Relaxed structures from a DFT study of EtOH adsorbed on bare Ti(0001)

They can include metastable forms and reference structures, such as a clean host or a free molecule. Learned potentials proposed many of the starting structures, and made any amorphous part.

A slab (C2H6OTi64, net moment 1.2 μB), relaxed in r2SCAN+rVV10 with the first 32 atoms held:
73
Lattice="11.7103 0 0 -5.8552 10.1414 0 0 0 28" pbc="T T F"
Ti 0 1.69 5
Ti 2.928 1.69 5
Ti 5.855 1.69 5
Ti 8.783 1.69 5
Ti -1.464 4.226 5
Ti 1.464 4.226 5
Ti 4.391 4.226 5
Ti 7.319 4.226 5
Ti -2.928 6.761 5
Ti 0 6.761 5
Ti 2.928 6.761 5
Ti 5.855 6.761 5
Ti -4.391 9.296 5
Ti -1.464 9.296 5
Ti 1.464 9.296 5
Ti 4.391 9.296 5
Ti 1.464 0.845 7.313
Ti 4.391 0.845 7.313
Ti 7.319 0.845 7.313
Ti 10.246 0.845 7.313
Ti 0 3.381 7.313
Ti 2.928 3.381 7.313
Ti 5.855 3.381 7.313
Ti 8.783 3.381 7.313
Ti -1.464 5.916 7.313
Ti 1.464 5.916 7.313
Ti 4.391 5.916 7.313
Ti 7.319 5.916 7.313
Ti -2.928 8.451 7.313
Ti 0 8.451 7.313
Ti 2.928 8.451 7.313
Ti 5.855 8.451 7.313
Ti -1.518 4.289 9.72
Ti 1.528 4.286 9.719
Ti 5.859 6.686 9.732
Ti 0.002 1.648 9.821
Ti 2.864 1.693 9.79
Ti 5.855 1.684 9.765
Ti 8.852 1.693 9.787
Ti 4.391 4.176 9.78
Ti 7.321 4.176 9.781
Ti 0 6.747 9.786
Ti -2.959 6.792 9.773
Ti 2.965 6.797 9.773
Ti -4.364 9.331 9.764
Ti -1.454 9.279 9.772
Ti 1.462 9.277 9.771
Ti 4.368 9.331 9.763
Ti 0.004 3.498 11.799
Ti 5.855 8.357 11.834
Ti 7.339 0.857 11.945
Ti 4.372 0.853 11.951
Ti 2.88 3.361 11.972
Ti 5.854 3.362 11.994
Ti 8.834 3.36 11.97
Ti 4.376 5.87 11.964
Ti 7.335 5.87 11.964
Ti -1.484 5.959 11.977
Ti 1.487 5.96 11.974
Ti -2.935 8.468 11.981
Ti 0.002 8.463 11.985
Ti 2.938 8.47 11.98
Ti 1.437 0.803 12.098
Ti 10.272 0.803 12.094
O 0.003 0.933 13.896
H -0.001 1.868 14.176
H 5.912 9.197 14.687
C -0.011 0.066 15.093
H 9.56 0.061 15.279
H 0.898 0.286 15.655
C 10.44 0.286 15.886
H 10.367 1.316 16.243
H 4.584 9.767 16.755

A slab (C2H6OTi64, net moment 0.9 μB), relaxed in r2SCAN+rVV10 with the first 32 atoms held:
73
Lattice="11.7103 0 0 -5.8552 10.1414 0 0 0 28" pbc="T T F"
Ti 0 1.69 5
Ti 2.928 1.69 5
Ti 5.855 1.69 5
Ti 8.783 1.69 5
Ti -1.464 4.226 5
Ti 1.464 4.226 5
Ti 4.391 4.226 5
Ti 7.319 4.226 5
Ti -2.928 6.761 5
Ti 0 6.761 5
Ti 2.928 6.761 5
Ti 5.855 6.761 5
Ti -4.391 9.296 5
Ti -1.464 9.296 5
Ti 1.464 9.296 5
Ti 4.391 9.296 5
Ti 1.464 0.845 7.313
Ti 4.391 0.845 7.313
Ti 7.319 0.845 7.313
Ti 10.246 0.845 7.313
Ti 0 3.381 7.313
Ti 2.928 3.381 7.313
Ti 5.855 3.381 7.313
Ti 8.783 3.381 7.313
Ti -1.464 5.916 7.313
Ti 1.464 5.916 7.313
Ti 4.391 5.916 7.313
Ti 7.319 5.916 7.313
Ti -2.928 8.451 7.313
Ti 0 8.451 7.313
Ti 2.928 8.451 7.313
Ti 5.855 8.451 7.313
Ti 1.473 4.269 9.739
Ti -1.417 9.269 9.737
Ti 4.36 9.268 9.745
Ti 0.062 1.651 9.791
Ti 2.861 1.652 9.796
Ti 5.856 1.714 9.759
Ti 8.793 1.71 9.764
Ti -1.477 4.209 9.762
Ti 4.411 4.199 9.761
Ti 7.316 4.228 9.794
Ti -2.946 6.75 9.762
Ti 0.007 6.76 9.779
Ti 2.924 6.762 9.775
Ti 5.887 6.76 9.764
Ti 1.467 9.292 9.779
Ti -4.392 9.368 9.798
Ti 4.386 0.834 11.906
Ti 10.252 0.837 11.921
Ti 0.013 3.374 11.911
Ti 2.918 3.379 11.916
Ti 4.396 5.912 11.946
Ti -2.921 8.466 11.912
Ti 5.851 8.46 11.929
Ti 7.319 0.848 11.954
Ti 5.855 3.378 11.996
Ti 8.781 3.381 11.992
Ti -1.464 5.913 11.955
Ti 1.464 5.92 11.988
Ti 7.322 5.917 11.996
Ti 0.006 8.446 11.994
Ti 2.92 8.445 11.988
Ti 1.454 0.852 12.249
O 1.552 0.806 14.4
H 2.354 0.364 14.711
H 0.145 2.141 14.969
H 2.325 3.344 15.007
C 1.023 1.684 15.43
C 2.037 2.715 15.854
H 0.695 1.058 16.263
H 2.936 2.247 16.262
H 1.61 3.357 16.627

A slab (C2H6OTi64, net moment 0.9 μB), relaxed in r2SCAN+rVV10 with the first 32 atoms held:
73
Lattice="11.7103 0 0 -5.8552 10.1414 0 0 0 28" pbc="T T F"
Ti 0 1.69 5
Ti 2.928 1.69 5
Ti 5.855 1.69 5
Ti 8.783 1.69 5
Ti -1.464 4.226 5
Ti 1.464 4.226 5
Ti 4.391 4.226 5
Ti 7.319 4.226 5
Ti -2.928 6.761 5
Ti 0 6.761 5
Ti 2.928 6.761 5
Ti 5.855 6.761 5
Ti -4.391 9.296 5
Ti -1.464 9.296 5
Ti 1.464 9.296 5
Ti 4.391 9.296 5
Ti 1.464 0.845 7.313
Ti 4.391 0.845 7.313
Ti 7.319 0.845 7.313
Ti 10.246 0.845 7.313
Ti 0 3.381 7.313
Ti 2.928 3.381 7.313
Ti 5.855 3.381 7.313
Ti 8.783 3.381 7.313
Ti -1.464 5.916 7.313
Ti 1.464 5.916 7.313
Ti 4.391 5.916 7.313
Ti 7.319 5.916 7.313
Ti -2.928 8.451 7.313
Ti 0 8.451 7.313
Ti 2.928 8.451 7.313
Ti 5.855 8.451 7.313
Ti 1.478 4.268 9.742
Ti -1.423 9.273 9.742
Ti 4.354 9.265 9.738
Ti 0.065 1.647 9.791
Ti 2.865 1.655 9.799
Ti 5.851 1.707 9.761
Ti 8.79 1.716 9.762
Ti -1.482 4.209 9.764
Ti 4.407 4.198 9.765
Ti 7.322 4.223 9.795
Ti -2.947 6.756 9.763
Ti 0.006 6.753 9.777
Ti 2.922 6.766 9.778
Ti 5.884 6.751 9.76
Ti 1.473 9.292 9.778
Ti -4.39 9.368 9.792
Ti 4.386 0.836 11.921
Ti 10.25 0.832 11.909
Ti 0.011 3.377 11.909
Ti 2.917 3.375 11.931
Ti 4.394 5.912 11.948
Ti -2.927 8.466 11.918
Ti 5.852 8.459 11.911
Ti 7.32 0.848 11.953
Ti 5.858 3.377 11.993
Ti 8.787 3.378 12
Ti -1.469 5.915 11.955
Ti 1.464 5.921 11.99
Ti 7.322 5.914 11.994
Ti 0.008 8.444 11.984
Ti 2.924 8.445 11.994
Ti 1.467 0.841 12.244
O 1.352 0.889 14.401
H 0.534 1.36 14.625
H -3.31 9.54 15.068
H -5.041 9.194 15.214
C -4.273 9.96 15.358
C 1.596 0.361 16.764
H 2.368 1.123 16.878
H 0.63 0.797 17.028
H -4.056 9.694 17.468

A slab (C2H6OTi64, net moment 3.2 μB), relaxed in r2SCAN+rVV10 with the first 32 atoms held:
73
Lattice="11.7103 0 0 -5.8552 10.1414 0 0 0 28" pbc="T T F"
Ti 0 1.69 5
Ti 2.928 1.69 5
Ti 5.855 1.69 5
Ti 8.783 1.69 5
Ti -1.464 4.226 5
Ti 1.464 4.226 5
Ti 4.391 4.226 5
Ti 7.319 4.226 5
Ti -2.928 6.761 5
Ti 0 6.761 5
Ti 2.928 6.761 5
Ti 5.855 6.761 5
Ti -4.391 9.296 5
Ti -1.464 9.296 5
Ti 1.464 9.296 5
Ti 4.391 9.296 5
Ti 1.464 0.845 7.313
Ti 4.391 0.845 7.313
Ti 7.319 0.845 7.313
Ti 10.246 0.845 7.313
Ti 0 3.381 7.313
Ti 2.928 3.381 7.313
Ti 5.855 3.381 7.313
Ti 8.783 3.381 7.313
Ti -1.464 5.916 7.313
Ti 1.464 5.916 7.313
Ti 4.391 5.916 7.313
Ti 7.319 5.916 7.313
Ti -2.928 8.451 7.313
Ti 0 8.451 7.313
Ti 2.928 8.451 7.313
Ti 5.855 8.451 7.313
Ti 5.884 1.679 9.749
Ti 8.761 1.676 9.745
Ti -0.008 6.786 9.731
Ti 2.948 6.781 9.729
Ti -4.389 9.293 9.738
Ti 4.416 9.276 9.749
Ti 0.002 1.735 9.819
Ti 2.939 1.72 9.806
Ti -1.406 4.209 9.796
Ti 1.464 4.212 9.757
Ti 4.343 4.21 9.796
Ti 7.32 4.228 9.791
Ti -2.952 6.734 9.772
Ti 5.882 6.735 9.776
Ti -1.475 9.271 9.75
Ti 1.466 9.305 9.789
Ti 4.434 0.811 11.912
Ti 10.206 0.813 11.909
Ti 8.835 3.366 11.947
Ti -1.461 5.945 11.946
Ti 4.391 5.941 11.95
Ti 1.467 5.953 11.903
Ti -2.93 8.439 11.949
Ti 1.467 0.787 11.965
Ti 7.321 0.866 11.991
Ti 5.804 3.365 11.956
Ti 7.32 5.899 12.012
Ti 5.862 8.439 11.954
Ti 0.007 8.459 11.966
Ti 2.928 8.458 11.96
Ti 0.078 3.422 12.12
Ti 2.842 3.405 12.093
H 1.47 4.536 13.078
O 1.459 2.284 13.279
C 1.611 2.315 14.718
H 2.107 1.388 15.015
H 2.276 3.155 14.956
H -0.392 1.647 15.14
H -0.21 3.413 15.083
C 0.27 2.479 15.39
H 0.397 2.507 16.474

A slab (C2H6OTi64, net moment 3.2 μB), relaxed in r2SCAN+rVV10 with the first 32 atoms held:
73
Lattice="11.7103 0 0 -5.8552 10.1414 0 0 0 28" pbc="T T F"
Ti 0 1.69 5
Ti 2.928 1.69 5
Ti 5.855 1.69 5
Ti 8.783 1.69 5
Ti -1.464 4.226 5
Ti 1.464 4.226 5
Ti 4.391 4.226 5
Ti 7.319 4.226 5
Ti -2.928 6.761 5
Ti 0 6.761 5
Ti 2.928 6.761 5
Ti 5.855 6.761 5
Ti -4.391 9.296 5
Ti -1.464 9.296 5
Ti 1.464 9.296 5
Ti 4.391 9.296 5
Ti 1.464 0.845 7.313
Ti 4.391 0.845 7.313
Ti 7.319 0.845 7.313
Ti 10.246 0.845 7.313
Ti 0 3.381 7.313
Ti 2.928 3.381 7.313
Ti 5.855 3.381 7.313
Ti 8.783 3.381 7.313
Ti -1.464 5.916 7.313
Ti 1.464 5.916 7.313
Ti 4.391 5.916 7.313
Ti 7.319 5.916 7.313
Ti -2.928 8.451 7.313
Ti 0 8.451 7.313
Ti 2.928 8.451 7.313
Ti 5.855 8.451 7.313
Ti 5.854 1.691 9.736
Ti -1.458 4.251 9.749
Ti -0.019 6.744 9.745
Ti 5.872 6.732 9.731
Ti -4.361 9.295 9.729
Ti -1.471 9.321 9.749
Ti -0.039 1.647 9.797
Ti 2.919 1.725 9.774
Ti 8.818 1.682 9.805
Ti 1.468 4.22 9.792
Ti 4.354 4.216 9.773
Ti 7.296 4.223 9.75
Ti -2.917 6.755 9.789
Ti 2.944 6.818 9.796
Ti 1.501 9.273 9.816
Ti 4.376 9.302 9.758
Ti 1.486 0.827 11.947
Ti 4.385 0.857 11.949
Ti 5.842 3.385 11.947
Ti 8.775 3.433 11.913
Ti 4.416 5.904 11.947
Ti 1.479 5.964 11.948
Ti -0.048 8.43 11.908
Ti 5.885 8.434 11.903
Ti 7.27 0.879 11.962
Ti -0.038 3.339 11.955
Ti 2.913 3.387 12.014
Ti -1.444 5.905 11.988
Ti 7.329 5.917 11.967
Ti -2.924 8.445 11.964
Ti 10.223 0.757 12.097
Ti 2.996 8.499 12.12
H 4.657 9.143 13.079
O 8.557 0.123 13.28
C 8.637 0.244 14.72
H 9.699 0.335 14.979
H 8.133 1.174 14.998
H 2.678 8.266 15.108
H 1.107 9.094 15.118
C 2.161 9.187 15.392
H 2.229 9.292 16.477

A slab (C2H6OTi64, net moment 11.2 μB), relaxed in rev-vdW-DF2 with the first 32 atoms held:
73
Lattice="11.6682 0 0 -5.8341 10.1049 0 0 0 27.8992" pbc="T T F"
Ti 0 1.684 4.982
Ti 2.917 1.684 4.982
Ti 5.834 1.684 4.982
Ti 8.751 1.684 4.982
Ti -1.459 4.211 4.982
Ti 1.459 4.211 4.982
Ti 4.375 4.211 4.982
Ti 7.293 4.211 4.982
Ti -2.917 6.737 4.982
Ti 0 6.737 4.982
Ti 2.917 6.737 4.982
Ti 5.834 6.737 4.982
Ti -4.375 9.262 4.982
Ti -1.459 9.262 4.982
Ti 1.459 9.262 4.982
Ti 4.375 9.262 4.982
Ti 1.459 0.842 7.287
Ti 4.375 0.842 7.287
Ti 7.293 0.842 7.287
Ti 10.209 0.842 7.287
Ti 0 3.369 7.287
Ti 2.918 3.369 7.287
Ti 5.834 3.369 7.287
Ti 8.751 3.369 7.287
Ti -1.459 5.895 7.287
Ti 1.459 5.895 7.287
Ti 4.375 5.895 7.287
Ti 7.293 5.895 7.287
Ti -2.917 8.421 7.287
Ti 0 8.421 7.287
Ti 2.918 8.421 7.287
Ti 5.834 8.421 7.287
Ti -1.543 4.282 9.627
Ti 1.529 4.276 9.628
Ti 5.827 6.665 9.61
Ti 2.836 1.7 9.667
Ti 5.826 1.698 9.699
Ti 8.817 1.698 9.669
Ti 4.37 4.165 9.683
Ti 7.278 4.163 9.684
Ti -0.012 6.714 9.695
Ti -2.962 6.788 9.697
Ti 2.949 6.787 9.7
Ti -1.448 9.238 9.67
Ti 1.426 9.232 9.664
Ti -4.345 9.328 9.684
Ti 4.323 9.329 9.681
Ti -0.012 1.625 9.75
Ti -0.001 3.501 11.684
Ti 5.83 8.33 11.68
Ti 4.326 0.837 11.809
Ti 7.348 0.829 11.803
Ti 2.88 3.331 11.838
Ti 8.799 3.331 11.831
Ti 1.477 5.918 11.846
Ti 4.399 5.869 11.824
Ti 7.279 5.868 11.825
Ti 0.003 8.42 11.844
Ti 5.834 3.374 11.881
Ti -1.478 5.918 11.853
Ti -2.92 8.469 11.866
Ti 2.92 8.474 11.867
Ti 10.193 0.849 12.003
Ti 1.482 0.862 11.994
O 0.012 0.899 13.742
H 0.036 1.853 14.016
H 5.893 9.113 14.544
C 0.027 0.029 14.954
H 9.554 0.07 15.229
H 0.973 0.236 15.476
C 10.472 0.28 15.8
H 10.435 1.317 16.162
H 4.664 9.718 16.675

A slab (C2H6OTi64, net moment 3.9 μB), relaxed in vdW-DF2 with the first 32 atoms held:
73
Lattice="11.8977 0 0 -5.9488 10.3037 0 0 0 28.448" pbc="T T F"
Ti 0 1.717 5.08
Ti 2.975 1.717 5.08
Ti 5.949 1.717 5.08
Ti 8.924 1.717 5.08
Ti -1.487 4.294 5.08
Ti 1.487 4.294 5.08
Ti 4.461 4.294 5.08
Ti 7.436 4.294 5.08
Ti -2.975 6.869 5.08
Ti 0 6.869 5.08
Ti 2.975 6.869 5.08
Ti 5.949 6.869 5.08
Ti -4.461 9.445 5.08
Ti -1.487 9.445 5.08
Ti 1.487 9.445 5.08
Ti 4.461 9.445 5.08
Ti 1.487 0.859 7.43
Ti 4.461 0.859 7.43
Ti 7.436 0.859 7.43
Ti 10.41 0.859 7.43
Ti 0 3.435 7.43
Ti 2.975 3.435 7.43
Ti 5.949 3.435 7.43
Ti 8.924 3.435 7.43
Ti -1.487 6.011 7.43
Ti 1.487 6.011 7.43
Ti 4.461 6.011 7.43
Ti 7.436 6.011 7.43
Ti -2.975 8.586 7.43
Ti 0 8.586 7.43
Ti 2.975 8.586 7.43
Ti 5.949 8.586 7.43
Ti -1.559 4.357 9.821
Ti 1.546 4.352 9.822
Ti 5.941 6.802 9.797
Ti 2.909 1.729 9.852
Ti 5.941 1.726 9.889
Ti 8.975 1.726 9.853
Ti 4.453 4.257 9.868
Ti 7.426 4.255 9.87
Ti -3.016 6.913 9.886
Ti -0.011 6.857 9.878
Ti 3.002 6.913 9.887
Ti -1.479 9.428 9.86
Ti 1.46 9.424 9.854
Ti -4.442 9.505 9.88
Ti 4.424 9.507 9.88
Ti -0.011 1.672 9.957
Ti -0.001 3.579 11.946
Ti 5.947 8.476 11.93
Ti 7.487 0.849 12.046
Ti 4.414 0.855 12.051
Ti 2.94 3.397 12.062
Ti 5.947 3.444 12.101
Ti 8.965 3.399 12.055
Ti -1.5 6.036 12.079
Ti 1.499 6.037 12.075
Ti 4.487 5.988 12.056
Ti 7.416 5.988 12.057
Ti -2.974 8.63 12.096
Ti 0.003 8.587 12.072
Ti 2.973 8.635 12.097
Ti 1.536 0.879 12.212
Ti 10.364 0.873 12.223
O 0.008 0.895 14.027
H 0.056 1.84 14.304
H 5.975 9.314 14.883
C 0.037 0.025 15.277
H 9.804 0.131 15.64
H 0.996 0.22 15.758
C 10.74 0.326 16.166
H 10.746 1.364 16.506
H 4.835 9.984 17.047

A slab (C2H6OTi64, net moment 11.6 μB), relaxed in rev-vdW-DF2 with the first 32 atoms held:
73
Lattice="11.6682 0 0 -5.8341 10.1049 0 0 0 27.8992" pbc="T T F"
Ti 0 1.684 4.982
Ti 2.917 1.684 4.982
Ti 5.834 1.684 4.982
Ti 8.751 1.684 4.982
Ti -1.459 4.211 4.982
Ti 1.459 4.211 4.982
Ti 4.375 4.211 4.982
Ti 7.293 4.211 4.982
Ti -2.917 6.737 4.982
Ti 0 6.737 4.982
Ti 2.917 6.737 4.982
Ti 5.834 6.737 4.982
Ti -4.375 9.262 4.982
Ti -1.459 9.262 4.982
Ti 1.459 9.262 4.982
Ti 4.375 9.262 4.982
Ti 1.459 0.842 7.287
Ti 4.375 0.842 7.287
Ti 7.293 0.842 7.287
Ti 10.209 0.842 7.287
Ti 0 3.369 7.287
Ti 2.918 3.369 7.287
Ti 5.834 3.369 7.287
Ti 8.751 3.369 7.287
Ti -1.459 5.895 7.287
Ti 1.459 5.895 7.287
Ti 4.375 5.895 7.287
Ti 7.293 5.895 7.287
Ti -2.917 8.421 7.287
Ti 0 8.421 7.287
Ti 2.918 8.421 7.287
Ti 5.834 8.421 7.287
Ti -0.047 6.794 9.644
Ti 2.955 6.782 9.648
Ti -4.384 9.259 9.628
Ti -0.022 1.748 9.74
Ti 2.929 1.736 9.721
Ti 5.856 1.674 9.658
Ti 8.709 1.666 9.654
Ti -1.405 4.213 9.707
Ti 1.445 4.191 9.683
Ti 4.303 4.222 9.706
Ti 7.283 4.238 9.682
Ti -2.973 6.705 9.661
Ti 5.86 6.701 9.66
Ti -1.49 9.249 9.669
Ti 1.439 9.265 9.706
Ti 4.398 9.258 9.664
Ti 1.464 0.763 11.83
Ti 4.425 0.817 11.8
Ti 10.157 0.823 11.8
Ti 8.788 3.348 11.798
Ti 5.792 3.352 11.803
Ti -1.467 5.94 11.819
Ti 1.456 5.942 11.756
Ti 4.389 5.933 11.837
Ti -2.934 8.391 11.819
Ti 5.852 8.389 11.811
Ti 2.921 8.454 11.848
Ti 7.295 0.855 11.882
Ti 7.287 5.87 11.883
Ti -0.004 8.447 11.872
Ti 0.059 3.434 12.011
Ti 2.851 3.409 11.974
H 1.483 4.539 12.958
O 1.449 2.263 13.144
C 1.619 2.314 14.592
H 2.317 3.145 14.809
H 2.097 1.37 14.899
H -0.407 1.704 15.04
H -0.175 3.478 14.953
C 0.285 2.528 15.272
H 0.422 2.571 16.363

A slab (C2H6OTi64, net moment 3.8 μB), relaxed in vdW-DF2 with the first 32 atoms held:
73
Lattice="11.8977 0 0 -5.9488 10.3037 0 0 0 28.448" pbc="T T F"
Ti 0 1.717 5.08
Ti 2.975 1.717 5.08
Ti 5.949 1.717 5.08
Ti 8.924 1.717 5.08
Ti -1.487 4.294 5.08
Ti 1.487 4.294 5.08
Ti 4.461 4.294 5.08
Ti 7.436 4.294 5.08
Ti -2.975 6.869 5.08
Ti 0 6.869 5.08
Ti 2.975 6.869 5.08
Ti 5.949 6.869 5.08
Ti -4.461 9.445 5.08
Ti -1.487 9.445 5.08
Ti 1.487 9.445 5.08
Ti 4.461 9.445 5.08
Ti 1.487 0.859 7.43
Ti 4.461 0.859 7.43
Ti 7.436 0.859 7.43
Ti 10.41 0.859 7.43
Ti 0 3.435 7.43
Ti 2.975 3.435 7.43
Ti 5.949 3.435 7.43
Ti 8.924 3.435 7.43
Ti -1.487 6.011 7.43
Ti 1.487 6.011 7.43
Ti 4.461 6.011 7.43
Ti 7.436 6.011 7.43
Ti -2.975 8.586 7.43
Ti 0 8.586 7.43
Ti 2.975 8.586 7.43
Ti 5.949 8.586 7.43
Ti 5.966 1.711 9.846
Ti 8.889 1.708 9.841
Ti -3.021 6.841 9.847
Ti 5.976 6.839 9.842
Ti -0.039 6.915 9.837
Ti 3.005 6.909 9.84
Ti -4.468 9.446 9.816
Ti -0.007 1.773 9.936
Ti 2.974 1.764 9.918
Ti -1.441 4.287 9.893
Ti 1.477 4.283 9.877
Ti 4.399 4.292 9.893
Ti 7.427 4.31 9.879
Ti -1.512 9.43 9.857
Ti 1.474 9.443 9.89
Ti 4.478 9.434 9.854
Ti 4.512 0.833 12.032
Ti 10.356 0.836 12.03
Ti 5.901 3.415 12.047
Ti 8.969 3.413 12.042
Ti -1.501 6.046 12.045
Ti 1.486 6.064 12.008
Ti -2.993 8.56 12.048
Ti 5.97 8.557 12.039
Ti 1.494 0.764 12.084
Ti 7.44 0.869 12.098
Ti 4.484 6.043 12.054
Ti 7.431 5.99 12.103
Ti 0 8.608 12.096
Ti 2.976 8.614 12.082
Ti 0.057 3.502 12.241
Ti 2.914 3.477 12.21
H 1.511 4.625 13.193
O 1.474 2.289 13.431
C 1.64 2.309 14.906
H 2.285 1.466 15.165
H 2.158 3.24 15.156
H -0.227 1.299 15.354
H -0.346 3.072 15.353
C 0.293 2.224 15.615
H 0.45 2.239 16.697
